Relaxed surfaces of NaMo2O4F5 (Ama2)

Miller indices refer to the conventional cell with roughly a = 16.8 Å, b = 10.5 Å, c = 3.8 Å. A slab's termination, or an adsorbate's site, needn't be the most stable one. Unless it was free, the lattice is the bulk crystal's, which may come from another functional.

A (100) slab (10 F, 4 Mo, 2 Na and 8 O atoms), relaxed in r2SCAN+rVV10:
24
Lattice="3.8411 0 0 1.9206 5.3611 0 0 0 30.5006" pbc="T T F"
O 3.872 3.966 7.471
F 3.729 1.688 8.933
Mo 4.006 3.533 9.07
O 1.898 3.532 9.354
F 3.743 5.244 9.9
Na 3.763 0.582 11.176
F 3.804 2.912 11.167
F 3.739 5.196 12.492
O 1.895 3.484 13.007
F 3.73 1.63 13.344
Mo 4.006 3.477 13.284
O 3.856 3.854 14.901
O 1.936 1.507 15.6
Mo 2.085 1.884 17.217
F 1.81 3.731 17.156
O 3.815 1.877 17.493
F 1.818 0.165 18.008
F 1.884 2.45 19.333
Na 1.842 4.779 19.324
F 1.823 0.117 20.601
O 3.819 1.829 21.147
Mo 2.086 1.828 21.43
F 1.808 3.673 21.567
O 1.952 1.395 23.029

A (100) slab (20 F, 8 Mo, 4 Na and 16 O atoms), relaxed in r2SCAN+rVV10 with the first 26 atoms held:
48
Lattice="3.8411 0 0 1.9206 5.3611 0 0 0 47.039" pbc="T T F"
O 3.866 3.894 14.821
O 1.945 1.467 15.679
F 1.809 3.691 17.195
Mo 2.095 1.857 17.274
O 3.809 1.857 17.537
F 1.817 0.155 18.077
F 1.887 2.432 19.385
Na 1.84 4.749 19.385
F 1.817 0.155 20.693
O 3.809 1.857 21.233
Mo 2.095 1.857 21.495
F 1.809 3.691 21.575
O 1.945 1.467 23.091
O 3.866 3.894 23.948
F 3.729 1.67 25.464
Mo 4.016 3.505 25.544
O 1.888 3.504 25.806
F 3.738 5.206 26.346
Na 3.761 0.612 27.654
F 3.808 2.929 27.654
F 3.738 5.206 28.962
O 1.888 3.504 29.503
F 3.729 1.67 29.844
Mo 4.016 3.505 29.765
O 3.866 3.894 31.36
O 1.945 1.467 32.218
O 3.879 3.937 7.401
F 3.732 1.666 8.877
Mo 4.011 3.513 9.003
O 1.903 3.511 9.286
F 3.746 5.225 9.823
Na 3.766 0.583 11.111
F 3.81 2.898 11.106
F 3.745 5.201 12.408
O 1.902 3.488 12.936
Mo 4.012 3.486 13.213
F 3.734 1.639 13.306
F 1.814 3.722 33.733
Mo 2.091 1.875 33.826
O 3.823 1.873 34.103
F 1.824 0.16 34.631
F 1.889 2.464 35.934
Na 1.846 4.778 35.928
F 1.825 0.136 37.216
O 3.824 1.85 37.753
Mo 2.091 1.848 38.036
F 1.812 3.695 38.162
O 1.958 1.424 39.638
